Relaxed surfaces of LaSr7Pt2 (Cmmm)

Miller indices refer to the conventional cell with roughly a = 17.5 Å, b = 12.3 Å, c = 4.2 Å. A slab's termination, or an adsorbate's site, needn't be the most stable one. Unless it was free, the lattice is the bulk crystal's, which may come from another functional.

A (100) slab (2 La, 4 Pt and 14 Sr atoms), relaxed in r2SCAN:
20
Lattice="4.2944 0 0 0 12.2182 0 0 0 32.513" pbc="T T F"
Sr 0 0 7.847
Pt 2.147 0 9.888
Sr 2.147 3.002 9.852
Sr 2.147 9.216 9.852
La 0 0 11.913
Sr 0 6.109 12.051
Pt 2.147 0 13.951
Sr 2.147 2.997 14.076
Sr 2.147 9.222 14.076
Sr 0 0 16.081
Sr 0 6.109 16.432
Sr 2.147 3.112 18.437
Sr 2.147 9.106 18.437
Pt 2.147 6.109 18.562
Sr 0 0 20.462
La 0 6.109 20.6
Pt 2.147 6.109 22.625
Sr 2.147 3.107 22.661
Sr 2.147 9.111 22.661
Sr 0 6.109 24.666

A (510) slab (4 La, 8 Pt and 28 Sr atoms), relaxed in r2SCAN with the first 27 atoms held:
40
Lattice="4.2944 0 0 0 31.7269 0 0 0 33.5363" pbc="T T F"
Sr 2.147 26.923 12.265
Sr 2.147 8.104 13.04
Pt 2.147 24.056 13.177
Sr 0 30.483 13.465
Pt 2.147 5.182 13.753
Sr 2.147 21.134 13.89
Sr 0 11.716 14.426
Sr 2.147 2.316 14.665
La 0 24.601 15.117
Sr 2.147 15.159 15.568
Sr 0 5.759 15.807
Sr 2.147 28.068 16.343
Pt 2.147 12.293 16.48
Sr 0 18.719 16.768
Pt 2.147 25.146 17.056
Sr 2.147 9.371 17.193
Sr 0 31.68 17.729
Sr 2.147 22.279 17.968
La 0 12.838 18.42
Sr 2.147 3.396 18.871
Sr 0 25.722 19.11
Sr 2.147 16.304 19.646
Pt 2.147 0.53 19.783
Sr 0 6.956 20.071
Pt 2.147 13.382 20.359
Sr 2.147 29.335 20.496
Sr 2.147 10.516 21.271
Sr 0 3.476 7.871
Sr 2.147 6.818 9.066
Pt 2.147 3.996 9.842
Sr 2.147 1.105 10.586
Sr 0 23.503 11.204
La 0 4.593 11.81
La 0 1.117 21.738
Sr 0 13.934 22.335
Sr 2.147 4.567 22.951
Sr 0 26.974 23.277
Pt 2.147 1.669 23.688
Sr 2.147 30.524 24.503
Sr 0 2.199 25.661

A (310) slab (3 La, 6 Pt and 21 Sr atoms), relaxed in r2SCAN with the first 19 atoms held:
30
Lattice="4.2944 0 0 0 20.235 0 0 0 33.5117" pbc="T T F"
Sr 2.147 10.891 12.221
Sr 0 14.681 12.999
Pt 2.147 8.125 13.401
Sr 2.147 18.265 13.564
Sr 0 1.738 14.166
Sr 2.147 5.446 14.769
Pt 2.147 15.586 14.931
Sr 0 9.029 15.334
Sr 2.147 12.819 16.112
La 0 16.44 16.756
Sr 2.147 20.06 17.4
Sr 0 3.615 18.178
Pt 2.147 17.293 18.58
Sr 2.147 7.198 18.743
Sr 0 10.906 19.345
Sr 2.147 14.615 19.948
Pt 2.147 4.52 20.11
Sr 0 18.198 20.513
Sr 2.147 1.753 21.291
Sr 0 5.495 7.871
Sr 2.147 8.985 8.509
Pt 2.147 6.325 9.733
Sr 2.147 3.592 10.936
La 0 7.23 11.579
La 0 5.413 21.945
Sr 2.147 9.017 22.581
Pt 2.147 6.278 23.779
Sr 0 20.105 24.413
Sr 2.147 3.578 25.053
Sr 0 7.122 25.64
